Relaxed structures from a DFT study of Nb on Si's site in SiC (P63mc)

They can include metastable forms and reference structures, such as a clean host or a free molecule. Learned potentials proposed many of the starting structures, and made any amorphous part.

A periodic cell (C48NbSi47, charge +1), relaxed in r2SCAN:
96
Lattice="0 0 10.0772 9.2335 5.3309 0 0 10.6619 0" pbc="T T T"
Si 1.555 2.71 0.009
Si 4.616 2.665 0.003
Si 0 5.334 0.001
Si 3.08 5.332 0.006
Si 6.108 5.324 0.007
Si 1.573 7.958 0.007
Si 4.62 7.996 0.001
Si 7.678 8.046 0.007
Si 3.126 10.654 0.009
Si 6.157 10.663 0.006
Si 7.663 13.289 0.008
C 1.541 2.669 1.891
C 4.616 2.666 1.888
C 0 5.331 1.887
C 3.078 5.331 1.889
C 6.15 5.332 1.891
C 1.542 7.992 1.89
C 4.617 7.997 1.887
C 7.693 8.002 1.89
C 3.082 10.661 1.891
C 6.155 10.663 1.89
C 7.691 13.323 1.891
C 0 0 1.973
Si 3.08 1.778 2.522
Si 1.539 4.449 2.524
Si 4.609 4.44 2.524
Si 7.668 4.428 2.539
Si 3.084 7.103 2.524
Si 6.152 7.11 2.521
Si 9.232 7.136 2.538
Si 1.562 9.758 2.538
Si 4.623 9.77 2.524
Si 7.692 9.781 2.524
Si 6.147 12.434 2.525
Si 9.232 12.435 2.521
C 0 1.784 4.427
C 3.077 1.777 4.413
C 1.539 4.446 4.413
C 4.613 4.441 4.413
C 7.688 4.439 4.427
C -0.001 7.108 4.413
C 3.082 7.106 4.413
C 6.156 7.109 4.413
C 1.544 9.77 4.427
C 4.62 9.772 4.413
C 7.695 9.778 4.413
C 6.151 12.438 4.413
Si 0 0 5.039
Si 1.544 2.674 5.035
Si 4.616 2.666 5.038
Si 0.001 5.332 5.039
Si 3.078 5.331 5.038
Si 6.146 5.332 5.034
Si 1.544 7.988 5.034
Si 4.618 7.997 5.038
Si 7.691 8.005 5.034
Si 3.087 10.662 5.034
Si 6.156 10.663 5.037
Si 7.69 13.319 5.035
C 1.542 2.676 6.92
C 4.616 2.665 6.926
C 0 5.333 6.926
C 3.078 5.331 6.924
C 6.144 5.328 6.92
C 1.547 7.988 6.919
C 4.618 7.997 6.926
C 7.693 8.009 6.919
C 3.089 10.658 6.92
C 6.155 10.663 6.923
C 7.685 13.319 6.92
C 9.232 5.33 6.959
Si 1.57 0.906 7.52
Si 7.663 6.239 7.518
Si 0.001 8.848 7.518
Si 0.002 3.558 7.553
Si 3.084 3.56 7.557
Si 6.153 3.553 7.552
Si 1.543 6.213 7.556
Si 4.61 6.222 7.557
Si 3.082 8.883 7.553
Si 6.152 8.891 7.556
Si 7.693 11.543 7.556
Si 4.624 11.552 7.557
C 0.002 3.557 9.45
C 6.157 3.555 9.45
C 7.567 6.297 9.405
C 0.003 8.737 9.405
C 3.082 8.884 9.45
C 1.663 11.621 9.409
C 3.093 3.567 9.453
C 1.549 6.201 9.452
C 4.597 6.224 9.452
C 6.145 8.904 9.451
C 7.689 11.53 9.452
C 4.635 11.556 9.453
Nb 9.228 5.329 10.014

A periodic cell (C48NbSi47, charge -1, atomic moments summing to 1.3 μB), relaxed in r2SCAN:
96
Lattice="0 0 10.0772 9.2335 5.3309 0 0 10.6619 0" pbc="T T T"
Si 1.58 2.699 0.009
Si 3.078 5.333 0.006
Si 6.107 5.351 0.008
Si 1.548 7.944 0.009
Si 7.653 8.03 0.009
Si 3.128 10.681 0.008
Si 6.158 10.661 0.006
Si 7.688 13.276 0.008
C 1.542 2.672 1.897
C 4.618 2.666 1.887
C 0 5.329 1.888
C 3.078 5.331 1.895
C 6.148 5.331 1.897
C 1.543 7.992 1.898
C 4.615 7.997 1.888
C 7.692 8.002 1.898
C 3.085 10.661 1.897
C 6.156 10.662 1.894
C 7.691 13.321 1.897
C 0 0 1.955
Si -0.001 1.761 2.521
Si 3.077 1.777 2.519
Si 1.538 4.445 2.523
Si 4.614 4.441 2.522
Si 7.706 4.449 2.52
Si 3.079 7.107 2.522
Si 6.154 7.108 2.519
Si 1.524 9.781 2.521
Si 4.618 9.772 2.523
Si 7.693 9.775 2.522
Si 6.152 12.438 2.522
Si 9.232 12.438 2.519
C -0.001 1.784 4.438
C 3.078 1.778 4.414
C 4.61 4.438 4.412
C 7.69 4.44 4.435
C 1.537 4.451 4.412
C 0 7.108 4.415
C 3.084 7.105 4.412
C 6.155 7.107 4.415
C 1.545 9.77 4.438
C 4.623 9.768 4.412
C 7.695 9.78 4.412
C 6.148 12.436 4.412
Si 1.539 2.675 5.035
Si 4.615 2.665 5.043
Si -0.001 5.334 5.043
Si 3.078 5.332 5.038
Si 6.149 5.327 5.035
Si 1.546 7.992 5.037
Si 4.619 7.995 5.043
Si 7.694 8.005 5.037
Si 3.086 10.658 5.035
Si 6.156 10.662 5.038
Si 7.688 13.324 5.035
Si 0.001 0.001 5.073
C 1.544 2.687 6.911
C 4.619 2.667 6.93
C -0.001 5.329 6.931
C 3.078 5.33 6.92
C 6.135 5.326 6.911
C 1.553 7.98 6.913
C 4.615 7.996 6.931
C 7.687 8.017 6.913
C 3.099 10.656 6.911
C 6.155 10.663 6.92
C 7.681 13.312 6.911
C 0.002 0.001 7.009
Si 1.599 0.923 7.556
Si 0 3.547 7.56
Si 3.085 3.561 7.564
Si 6.164 3.558 7.561
Si 1.544 6.21 7.563
Si 4.608 6.22 7.563
Si 7.638 6.252 7.557
Si 0 8.819 7.557
Si 3.073 8.889 7.56
Si 6.15 8.894 7.563
Si 7.691 11.542 7.563
Si 4.627 11.553 7.564
C 1.774 1.025 9.383
C 7.459 6.355 9.384
C 0 8.614 9.384
C 0 3.539 9.457
C 3.111 3.587 9.456
C 6.17 3.563 9.458
C 1.553 6.175 9.455
C 4.573 6.23 9.456
C 3.065 8.893 9.457
C 6.125 8.92 9.455
C 7.684 11.507 9.456
C 4.663 11.562 9.456
Nb 0.004 0.002 9.804
Si 4.627 2.672 10.075
Si 0 5.319 10.075
Si 4.606 8.002 10.075

A periodic cell (C48NbSi47, charge -3), relaxed in r2SCAN:
96
Lattice="0 0 10.0772 9.2335 5.3309 0 0 10.6619 0" pbc="T T T"
Si 1.579 2.7 0.017
Si 4.626 2.671 -0.001
Si 3.077 5.337 0.008
Si 6.107 5.356 0.008
Si 1.533 7.951 0.014
Si 7.652 8.014 0.014
Si 3.128 10.681 0.017
Si 6.16 10.659 0.008
Si 7.691 13.273 0.009
C 0.007 0.004 1.867
C 1.546 2.678 1.906
C 4.616 2.665 1.893
C 0.001 5.333 1.894
C 3.078 5.334 1.903
C 6.143 5.329 1.9
C 1.545 7.988 1.901
C 4.619 7.996 1.894
C 7.691 8.006 1.901
C 3.092 10.662 1.905
C 6.158 10.66 1.903
C 7.686 13.318 1.901
Si 3.075 1.776 2.528
Si 1.537 4.447 2.535
Si 4.615 4.44 2.53
Si 7.725 4.461 2.493
Si 3.079 7.11 2.531
Si 6.159 7.106 2.524
Si 9.23 7.076 2.492
Si 1.51 9.787 2.492
Si 4.62 9.77 2.535
Si 7.697 9.774 2.531
Si 6.152 12.439 2.531
Si 9.232 12.443 2.524
C 3.076 1.776 4.421
C 4.611 4.435 4.419
C 7.693 4.442 4.41
C 1.538 4.454 4.42
C 3.086 7.108 4.42
C 6.157 7.106 4.417
C 9.231 7.118 4.415
C 1.546 9.768 4.414
C 4.625 9.767 4.42
C 7.698 9.781 4.42
C 6.146 12.437 4.42
C 9.232 12.441 4.417
Si 1.529 2.671 5.041
Si 6.158 5.328 5.042
Si 1.541 7.999 5.043
Si 7.697 7.997 5.044
Si 3.078 10.651 5.04
Si 7.692 13.332 5.042
Si 0.005 0.003 5.078
Si 4.611 2.662 5.058
Si 0 5.339 5.059
Si 3.081 5.336 5.054
Si 4.624 7.992 5.059
Si 6.16 10.661 5.054
C 1.536 2.689 6.909
C 4.615 2.665 6.944
C 3.078 5.329 6.929
C 6.137 5.325 6.915
C 1.545 7.975 6.919
C 4.606 7.998 6.941
C 7.678 8.012 6.919
C 3.097 10.649 6.909
C 6.154 10.663 6.929
C 9.23 10.652 6.941
C 7.679 13.314 6.914
C 0.003 0.002 6.953
Si 1.581 0.912 7.562
Si 3.077 3.557 7.569
Si 6.176 3.566 7.571
Si 1.54 6.209 7.563
Si 4.611 6.218 7.56
Si 7.662 6.235 7.577
Si 3.053 8.896 7.571
Si 6.147 8.891 7.562
Si 9.231 8.857 7.571
Si 4.619 11.548 7.569
Si 7.69 11.546 7.56
Si 9.231 14.179 7.576
C 1.836 1.06 9.373
C 7.427 6.363 9.383
C 9.223 13.913 9.385
C 3.114 3.596 9.462
C 6.166 3.561 9.466
C 1.552 6.169 9.458
C 4.566 6.232 9.458
C 3.061 8.893 9.465
C 6.119 8.922 9.458
C 9.231 8.867 9.466
C 7.681 11.5 9.459
C 4.671 11.561 9.461
Nb 0.046 0.026 9.57
Si 4.604 8.002 10.076
Si 9.231 10.649 10.076

A periodic cell (C48NbSi47, charge -3, atomic moments summing to 1.3 μB), relaxed in r2SCAN:
96
Lattice="0 0 10.0772 9.2335 5.3309 0 0 10.6619 0" pbc="T T T"
Si 1.576 2.7 0.009
Si 3.08 5.336 0.005
Si 6.132 5.34 0.005
Si 1.55 7.945 0.007
Si 7.657 8.03 0.007
Si 3.128 10.678 0.009
Si 6.16 10.663 0.005
Si 7.69 13.304 0.006
C 1.546 2.677 1.899
C 4.616 2.665 1.886
C 0.003 5.334 1.89
C 3.08 5.333 1.897
C 6.148 5.33 1.897
C 1.548 7.99 1.898
C 4.622 7.997 1.89
C 7.694 8.007 1.898
C 0.018 10.671 1.938
C 3.091 10.662 1.899
C 6.159 10.663 1.897
C 7.691 13.321 1.897
Si 0.005 1.755 2.516
Si 3.074 1.775 2.524
Si 1.539 4.446 2.521
Si 4.614 4.442 2.524
Si 7.722 4.458 2.487
Si 3.084 7.106 2.524
Si 6.157 7.103 2.521
Si 1.522 9.788 2.518
Si 4.62 9.771 2.521
Si 7.696 9.78 2.525
Si 6.155 12.438 2.523
Si 9.23 12.443 2.521
C 3.07 1.773 4.418
C 4.606 4.433 4.414
C 7.687 4.439 4.424
C 1.531 4.45 4.413
C 3.081 7.104 4.414
C 6.154 7.105 4.414
C 9.227 7.114 4.436
C 1.541 9.765 4.436
C 4.619 9.764 4.413
C 7.692 9.779 4.414
C 6.141 12.435 4.414
C 9.23 12.44 4.415
Si 1.532 2.672 5.042
Si 3.078 5.331 5.045
Si 6.148 5.325 5.038
Si 1.542 7.991 5.041
Si 7.691 8.002 5.041
Si 3.08 10.653 5.042
Si 6.155 10.662 5.045
Si 7.686 13.325 5.038
Si 0.003 0.001 5.087
Si 4.607 2.661 5.05
Si 4.62 7.989 5.051
Si 9.228 10.669 5.051
C 1.537 2.693 6.913
C 4.612 2.663 6.935
C 3.076 5.331 6.922
C 6.133 5.322 6.912
C 1.55 7.977 6.916
C 4.614 7.995 6.934
C 7.683 8.015 6.915
C 3.1 10.647 6.914
C 6.155 10.661 6.922
C 9.231 10.661 6.934
C 7.674 13.312 6.912
C 0.007 10.665 7.006
Si 1.601 0.925 7.553
Si -0.001 3.547 7.563
Si 3.079 3.564 7.565
Si 6.165 3.559 7.564
Si 1.544 6.209 7.561
Si 4.607 6.218 7.561
Si 7.639 6.24 7.563
Si 3.073 8.887 7.563
Si 6.149 8.895 7.561
Si 4.627 11.546 7.565
Si 7.689 11.544 7.562
Si 9.223 14.156 7.562
C 1.806 1.042 9.378
C 7.444 6.366 9.38
C 0.002 8.596 9.38
C 3.107 3.593 9.458
C 6.157 3.555 9.453
C 1.554 6.175 9.456
C 4.577 6.228 9.46
C 3.071 8.889 9.459
C 6.126 8.922 9.456
C 9.232 8.877 9.459
C 7.682 11.514 9.46
C 4.666 11.558 9.457
Nb 0.01 0.006 9.749
Si 4.622 2.669 10.069
Si 4.609 8 10.074
Si 9.231 10.655 10.073

A periodic cell (C48NbSi47, charge -2, atomic moments summing to 1 μB), relaxed in r2SCAN:
96
Lattice="0 0 10.0772 9.2335 5.3309 0 0 10.6619 0" pbc="T T T"
Si 1.585 2.696 0.009
Si 3.081 5.332 0.005
Si 6.109 5.355 0.007
Si 1.552 7.944 0.01
Si 7.656 8.034 0.01
Si 3.128 10.686 0.008
Si 6.159 10.665 0.005
Si 7.692 13.276 0.007
C 0.002 0.002 1.919
C 1.544 2.672 1.898
C 4.619 2.667 1.888
C 0 5.331 1.887
C 3.078 5.331 1.897
C 6.148 5.333 1.897
C 1.545 7.988 1.897
C 4.616 7.997 1.887
C 7.691 8.006 1.898
C 3.086 10.663 1.898
C 6.156 10.662 1.897
C 7.692 13.32 1.897
Si 3.078 1.777 2.525
Si 1.536 4.444 2.528
Si 4.615 4.441 2.527
Si 7.713 4.454 2.513
Si 0.001 7.107 2.523
Si 3.08 7.108 2.528
Si 6.155 7.109 2.523
Si 9.232 7.087 2.513
Si 1.519 9.783 2.513
Si 4.617 9.771 2.528
Si 7.695 9.775 2.528
Si 6.153 12.439 2.527
C 3.075 1.775 4.418
C 1.535 4.449 4.416
C 4.609 4.435 4.414
C 7.689 4.441 4.432
C 3.082 7.105 4.415
C 6.154 7.107 4.415
C 9.228 7.112 4.432
C 1.539 9.768 4.431
C 4.62 9.767 4.416
C 7.694 9.78 4.415
C 6.144 12.437 4.414
C 9.231 12.439 4.415
Si 1.534 2.67 5.042
Si 3.079 5.332 5.047
Si 6.147 5.329 5.04
Si 1.542 7.992 5.038
Si 7.691 8.003 5.039
Si 3.079 10.655 5.042
Si 6.157 10.662 5.047
Si 7.688 13.323 5.04
Si 0.004 0.002 5.089
Si 4.611 2.663 5.051
Si 4.62 7.991 5.051
Si 9.229 10.667 5.051
C 1.539 2.69 6.915
C 4.615 2.665 6.938
C 3.076 5.331 6.924
C 6.133 5.325 6.913
C 1.548 7.977 6.914
C 4.612 7.997 6.934
C 7.683 8.014 6.914
C 3.099 10.65 6.915
C 6.155 10.661 6.924
C 9.232 10.658 6.934
C 7.677 13.311 6.913
C 0.007 0.004 7.005
Si 1.598 0.923 7.554
Si 0 3.544 7.561
Si 3.082 3.564 7.563
Si 6.172 3.563 7.565
Si 1.544 6.209 7.56
Si 4.607 6.22 7.555
Si 7.64 6.242 7.563
Si 3.07 8.889 7.561
Si 6.149 8.894 7.559
Si 4.628 11.548 7.563
Si 7.69 11.542 7.555
Si 9.225 14.157 7.562
C 1.791 1.033 9.38
C 7.447 6.369 9.384
C 0.006 8.598 9.384
C 0.005 3.539 9.459
C 3.117 3.589 9.456
C 6.175 3.566 9.46
C 1.558 6.173 9.456
C 4.573 6.233 9.454
C 3.068 8.896 9.459
C 6.126 8.925 9.455
C 7.685 11.506 9.454
C 4.668 11.566 9.456
Nb 9.226 5.328 9.71
Si 4.632 2.674 10.075
Si 0.003 5.32 10.071
Si 4.609 8.005 10.071

A periodic cell (C48NbSi47, charge -2, atomic moments summing to 1.6 μB), relaxed in r2SCAN:
96
Lattice="0 0 10.0772 9.2335 5.3309 0 0 10.6619 0" pbc="T T T"
Si 1.569 2.697 0.009
Si 3.077 5.333 0.007
Si 6.13 5.335 0.007
Si 1.544 7.945 0.006
Si 4.606 7.996 -0.001
Si 7.654 8.025 0.005
Si 3.123 10.674 0.009
Si 6.156 10.661 0.007
Si 7.685 13.304 0.008
C 1.544 2.677 1.899
C 4.615 2.665 1.886
C 0.004 5.334 1.89
C 3.08 5.333 1.896
C 6.147 5.331 1.897
C 1.547 7.992 1.898
C 4.621 7.999 1.891
C 7.694 8.005 1.898
C 3.09 10.66 1.899
C 6.158 10.664 1.896
C 7.691 13.32 1.898
C 0.015 0.008 1.967
Si 0.005 1.758 2.519
Si 3.073 1.775 2.519
Si 1.54 4.446 2.517
Si 4.615 4.443 2.519
Si 7.717 4.455 2.487
Si 3.085 7.106 2.519
Si 6.156 7.104 2.518
Si 1.525 9.787 2.521
Si 4.62 9.773 2.517
Si 7.695 9.781 2.52
Si 6.155 12.439 2.519
Si 9.229 12.443 2.518
C 3.073 1.775 4.415
C 4.608 4.435 4.412
C 7.689 4.44 4.425
C 1.535 4.451 4.411
C 0 7.109 4.415
C 3.087 7.103 4.412
C 6.157 7.108 4.416
C 9.23 7.117 4.438
C 1.546 9.766 4.439
C 4.622 9.767 4.411
C 7.694 9.784 4.412
C 6.145 12.435 4.412
Si 1.536 2.675 5.038
Si 4.612 2.662 5.043
Si 0.001 5.336 5.046
Si 3.078 5.33 5.04
Si 6.152 5.324 5.032
Si 1.549 7.991 5.039
Si 4.621 7.995 5.046
Si 7.695 8.008 5.038
Si 3.085 10.655 5.038
Si 6.154 10.663 5.04
Si 7.686 13.328 5.031
Si 0.001 0 5.071
C 1.542 2.689 6.912
C 4.617 2.666 6.929
C -0.001 5.333 6.933
C 3.079 5.33 6.922
C 6.136 5.325 6.908
C 1.555 7.98 6.913
C 4.618 7.995 6.933
C 7.688 8.018 6.913
C 3.1 10.653 6.912
C 6.155 10.664 6.922
C 7.679 13.314 6.908
C 0.003 0.001 7.004
Si 1.599 0.923 7.559
Si 3.083 3.559 7.567
Si 6.161 3.557 7.56
Si 1.545 6.212 7.566
Si 4.61 6.218 7.571
Si 7.638 6.25 7.559
Si 3.074 8.886 7.563
Si 6.152 8.894 7.566
Si 9.232 8.88 7.562
Si 7.691 11.546 7.571
Si 4.624 11.552 7.566
Si 9.232 14.151 7.558
C 1.786 1.031 9.383
C 7.45 6.356 9.378
C 9.23 13.936 9.379
C 3.1 3.588 9.458
C 6.151 3.552 9.45
C 1.551 6.175 9.456
C 4.576 6.224 9.462
C 3.068 8.885 9.458
C 6.123 8.919 9.457
C 9.227 8.877 9.457
C 7.678 11.514 9.462
C 4.657 11.554 9.457
Nb 0.007 0.004 9.814
Si 4.617 2.666 10.069
Si 9.227 10.655 10.075

A periodic cell (C48NbSi47, atomic moments summing to 0.7 μB), relaxed in r2SCAN:
96
Lattice="0 0 10.0772 9.2335 5.3309 0 0 10.6619 0" pbc="T T T"
Si 1.569 2.689 0.003
Si 4.624 2.67 -0.001
Si 3.082 5.326 0.005
Si 6.11 5.344 0.006
Si 1.575 7.941 0.008
Si 7.664 8.055 0.008
Si 3.113 10.676 0.002
Si 6.153 10.668 0.005
Si 7.681 13.281 0.007
C 1.54 2.667 1.89
C 4.618 2.667 1.887
C 0.001 5.332 1.886
C 3.078 5.33 1.891
C 6.149 5.332 1.894
C 1.546 7.993 1.895
C 4.618 7.997 1.886
C 7.695 8.004 1.895
C 3.079 10.662 1.889
C 6.154 10.663 1.891
C 7.691 13.322 1.894
C 9.218 5.321 1.985
Si 0.001 1.776 2.531
Si 3.078 1.777 2.517
Si 1.538 4.445 2.52
Si 4.611 4.441 2.522
Si 7.682 4.436 2.545
Si 0 7.106 2.521
Si 3.082 7.104 2.523
Si 6.154 7.11 2.521
Si 1.539 9.775 2.531
Si 4.618 9.771 2.519
Si 7.694 9.78 2.523
Si 6.15 12.435 2.522
C 3.077 1.776 4.411
C 1.538 4.448 4.409
C 4.611 4.439 4.412
C 7.682 4.436 4.444
C 3.083 7.105 4.412
C 6.156 7.108 4.415
C 9.231 7.112 4.434
C 1.541 9.769 4.434
C 4.62 9.77 4.409
C 7.695 9.78 4.412
C 6.149 12.437 4.413
C 9.232 12.44 4.415
Si 1.541 2.674 5.032
Si 4.615 2.665 5.039
Si 0.001 5.334 5.039
Si 3.078 5.331 5.036
Si 6.145 5.329 5.039
Si 1.546 7.989 5.035
Si 4.619 7.996 5.039
Si 7.693 8.006 5.035
Si 3.086 10.659 5.032
Si 6.155 10.662 5.035
Si 7.687 13.32 5.039
Si 9.23 5.329 5.059
C 1.545 2.683 6.911
C 4.62 2.667 6.927
C 0.002 5.332 6.927
C 3.081 5.331 6.92
C 6.141 5.33 6.92
C 1.552 7.984 6.916
C 4.619 7.998 6.927
C 7.691 8.016 6.915
C 3.096 10.658 6.911
C 6.157 10.665 6.92
C 7.686 13.316 6.92
C 0.001 0.001 6.992
Si 1.589 0.917 7.534
Si 7.65 6.251 7.539
Si 0.004 8.831 7.539
Si 0.004 3.555 7.555
Si 3.086 3.561 7.557
Si 6.16 3.557 7.557
Si 1.547 6.21 7.559
Si 4.609 6.224 7.56
Si 3.081 8.887 7.555
Si 6.152 8.896 7.559
Si 7.694 11.542 7.56
Si 4.627 11.554 7.557
C 1.696 0.98 9.386
C 7.516 6.349 9.397
C 0.021 8.664 9.398
C 0.006 3.55 9.453
C 3.103 3.571 9.451
C 6.172 3.564 9.454
C 1.558 6.181 9.453
C 4.587 6.229 9.455
C 3.077 8.891 9.452
C 6.133 8.921 9.452
C 7.688 11.519 9.455
C 4.644 11.563 9.451
Nb 9.188 15.964 9.934
Si 0.004 5.325 10.076
Si 4.614 8.004 10.076

A periodic cell (C48NbSi47, charge +1), relaxed in r2SCAN:
96
Lattice="0 0 10.0772 9.2335 5.3309 0 0 10.6619 0" pbc="T T T"
C 1.64 2.724 1.845
C 7.582 8.063 1.845
C 0.002 10.533 1.846
C 0 5.332 1.888
C 3.09 5.34 1.885
C 6.156 5.331 1.89
C 1.544 7.979 1.885
C 4.596 8 1.885
C 3.079 10.661 1.888
C 6.143 10.676 1.884
C 4.63 13.333 1.885
C 7.688 13.308 1.886
Si 4.615 4.441 2.521
Si 1.554 4.48 2.525
Si 3.077 7.106 2.521
Si 6.108 7.103 2.526
Nb 9.226 7.104 2.518
Si 1.567 9.735 2.525
Si 4.616 9.771 2.52
Si 7.675 9.817 2.524
Si 3.118 12.433 2.525
Si 6.154 12.438 2.521
Si 9.231 12.439 2.52
Si 7.667 15.066 2.526
C 1.542 4.446 4.415
C 4.617 4.442 4.413
C 3.077 7.106 4.411
C 6.149 7.109 4.417
C 1.541 9.767 4.415
C 4.616 9.773 4.412
C 7.69 9.779 4.415
C 3.082 12.439 4.415
C 6.154 12.439 4.411
C 9.232 12.439 4.412
C 7.692 15.098 4.417
C 9.232 7.107 4.525
Si 0 5.335 5.041
Si 3.084 5.336 5.042
Si 6.152 5.329 5.042
Si 1.541 7.987 5.041
Si 4.608 7.999 5.042
Si 3.081 10.659 5.041
Si 6.149 10.668 5.041
Si 4.624 13.33 5.042
Si 7.692 13.318 5.042
Si 1.574 2.685 5.064
Si 7.66 8.017 5.064
Si 0.001 10.621 5.065
C 1.548 2.67 6.941
C 0 5.333 6.925
C 3.081 5.334 6.925
C 6.155 5.33 6.926
C 1.54 7.992 6.924
C 4.613 7.997 6.925
C 7.687 8.002 6.941
C 0.001 10.651 6.941
C 3.08 10.66 6.925
C 6.153 10.665 6.925
C 4.621 13.327 6.925
C 7.693 13.323 6.925
Si 0.002 3.561 7.553
Si 3.093 3.562 7.554
Si 1.542 6.217 7.558
Si 4.619 6.222 7.558
Si 7.691 6.217 7.553
Si 0.001 8.868 7.554
Si 3.076 8.883 7.558
Si 6.143 8.893 7.554
Si 1.546 11.547 7.553
Si 7.693 11.548 7.558
Si 4.617 11.553 7.558
Si 6.159 14.215 7.558
C 0.002 3.556 9.449
C 3.094 3.563 9.442
C 0.001 8.868 9.442
C 6.141 8.894 9.441
C 1.542 11.549 9.449
C 1.542 6.216 9.452
C 4.621 6.223 9.453
C 7.695 6.219 9.45
C 3.075 8.886 9.452
C 7.694 11.546 9.452
C 4.615 11.554 9.452
C 6.161 14.217 9.453
Si 1.555 2.674 10.032
Si 7.678 8.007 10.031
Si 0.001 10.642 10.032
Si 0 5.334 10.074
Si 3.083 5.335 10.073
Si 6.154 5.33 10.075
Si 1.541 7.99 10.073
Si 4.609 7.998 10.074
Si 3.081 10.66 10.074
Si 6.151 10.667 10.073
Si 4.622 13.329 10.073
Si 7.692 13.32 10.073

A periodic cell (C48NbSi47, charge -1, atomic moments summing to 1.3 μB), relaxed in r2SCAN:
96
Lattice="0 0 10.0772 9.2335 5.3309 0 0 10.6619 0" pbc="T T T"
Si 4.627 2.673 -0.001
Si 3.09 5.335 0
Si 6.163 5.335 0.002
Si 1.536 7.983 -0.001
Si 4.606 8.005 0
Si 3.067 10.666 0.003
Si 6.142 10.666 0
Si 9.232 10.651 0.003
Si 7.697 13.313 0
C 1.702 2.76 1.819
C 7.535 8.08 1.819
C 9.226 15.812 1.818
C -0.001 5.321 1.89
C 6.161 5.333 1.89
C 3.105 5.354 1.885
C 1.547 7.959 1.885
C 4.581 8.007 1.886
C 3.069 10.666 1.89
C 6.127 10.687 1.885
C 4.652 13.339 1.885
C 7.687 13.29 1.886
Si 4.625 4.447 2.514
Si 1.57 4.464 2.506
Si 3.078 7.108 2.517
Si 6.122 7.125 2.504
Si 1.535 9.734 2.506
Si 4.604 9.777 2.514
Si 7.659 9.788 2.506
Si 6.156 12.438 2.517
Si 9.23 12.426 2.514
Si 3.113 12.456 2.506
Si 7.692 15.066 2.504
Nb 0.014 1.782 2.578
C 3.08 1.782 4.411
C 1.544 4.442 4.411
C 4.62 4.444 4.41
C 0 7.103 4.41
C 3.078 7.108 4.41
C 6.153 7.113 4.41
C 1.535 9.769 4.41
C 4.612 9.776 4.41
C 7.688 9.772 4.41
C 6.156 12.438 4.41
C 7.698 15.1 4.41
C 9.232 7.108 4.668
Si 4.621 2.667 5.031
Si 0 5.323 5.031
Si 3.082 5.333 5.031
Si 6.164 5.335 5.03
Si 1.539 7.993 5.031
Si 4.615 7.998 5.032
Si 3.071 10.666 5.031
Si 6.153 10.663 5.031
Si 7.696 13.325 5.031
Si 1.545 2.669 5.08
Si 7.691 7.999 5.075
Si 0.001 10.657 5.075
C 4.625 2.669 6.918
C 0 5.326 6.922
C 3.086 5.336 6.918
C 6.158 5.332 6.92
C 1.54 7.987 6.918
C 4.608 8 6.919
C 3.074 10.664 6.921
C 6.148 10.666 6.918
C 7.693 13.318 6.918
C 1.563 2.679 6.963
C 7.67 8.01 6.962
C 0 10.633 6.962
Si 1.537 0.888 7.564
Si 3.098 3.565 7.56
Si 1.542 6.212 7.553
Si 4.622 6.226 7.553
Si 7.695 6.219 7.562
Si 0.001 8.862 7.559
Si 3.071 8.886 7.553
Si 6.136 8.896 7.56
Si 9.232 8.882 7.564
Si 7.692 11.543 7.553
Si 4.613 11.556 7.553
Si 6.164 14.217 7.552
C 3.108 3.571 9.434
C 1.543 6.207 9.449
C 4.624 6.228 9.449
C 0 8.847 9.433
C 3.066 8.888 9.449
C 6.124 8.903 9.434
C 7.692 11.538 9.449
C 4.608 11.559 9.449
C 6.167 14.217 9.449
C 1.535 0.89 9.455
C -0.001 3.55 9.455
C 7.696 6.22 9.452
Si 1.567 2.682 10.057
Si 7.662 8.01 10.059
Si 9.229 15.958 10.058

A periodic cell (C48NbSi47, charge -3), relaxed in r2SCAN:
96
Lattice="0 0 10.0772 9.2335 5.3309 0 0 10.6619 0" pbc="T T T"
C 1.725 2.776 1.81
C 7.588 8.026 1.819
C 9.202 15.826 1.808
C 6.156 5.33 1.882
C 3.109 5.358 1.876
C 1.549 7.963 1.881
C 4.594 8.006 1.88
C 3.072 10.663 1.875
C 6.137 10.677 1.876
C 9.227 10.65 1.882
C 4.659 13.329 1.882
C 7.695 13.288 1.881
Si 4.621 4.443 2.506
Si 1.568 4.475 2.493
Si 3.083 7.111 2.506
Si 6.139 7.119 2.496
Si 1.523 9.751 2.496
Si 4.61 9.772 2.503
Si 7.662 9.756 2.506
Si 3.11 12.449 2.502
Si 6.164 12.425 2.504
Si 9.227 12.421 2.511
Si 7.689 15.07 2.48
Nb 0.111 1.769 2.627
C 3.065 1.78 4.409
C 1.541 4.445 4.396
C 4.614 4.444 4.401
C 3.076 7.102 4.402
C 6.15 7.115 4.404
C 1.526 9.77 4.399
C 4.606 9.774 4.399
C 7.673 9.777 4.403
C 6.153 12.439 4.398
C 9.228 12.427 4.406
C 7.691 15.099 4.393
C 9.209 7.127 4.678
Si 4.621 2.67 5.026
Si 3.075 5.33 5.025
Si 6.164 5.336 5.023
Si 1.54 7.992 5.024
Si 4.612 7.999 5.024
Si 9.229 10.638 5.029
Si 3.066 10.661 5.023
Si 6.144 10.663 5.019
Si 7.691 13.328 5.023
Si 1.523 2.689 5.079
Si 9.216 5.335 5.052
Si 7.689 8.018 5.086
C 4.625 2.672 6.909
C 3.081 5.332 6.916
C 6.152 5.33 6.909
C 1.539 7.988 6.908
C 4.606 7.997 6.913
C 0 10.635 6.949
C 3.071 10.664 6.911
C 6.142 10.669 6.91
C 9.23 10.663 6.914
C 7.692 13.319 6.912
C 1.562 2.674 6.962
C 7.656 8.012 6.963
Si 1.536 6.218 7.544
Si 4.625 6.226 7.549
Si 7.686 6.226 7.546
Si 3.068 8.887 7.535
Si 9.224 8.884 7.536
Si 7.695 11.546 7.549
Si 4.605 11.561 7.542
Si 6.162 14.218 7.535
Si 3.1 3.557 7.555
Si 0.007 8.86 7.553
Si 6.135 8.897 7.56
Si 1.541 11.548 7.565
C 3.113 3.572 9.431
C 1.547 6.21 9.442
C 4.628 6.23 9.445
C 7.689 6.218 9.431
C 0.009 8.855 9.43
C 3.07 8.889 9.435
C 6.131 8.911 9.431
C 9.23 8.884 9.438
C 7.696 11.541 9.443
C 4.61 11.563 9.437
C 6.172 14.219 9.438
C 1.534 0.892 9.455
Si 1.558 2.691 10.053
Si 0 5.318 10.071
Si 3.091 5.339 10.073
Si 6.166 5.336 10.073
Si 1.541 7.986 10.071
Si 4.614 8.009 10.075
Si 7.675 7.99 10.072
Si 3.071 10.665 10.068
Si 6.144 10.669 10.071
Si 4.632 13.333 10.073
Si 7.702 13.32 10.075
Si 9.211 15.975 10.061
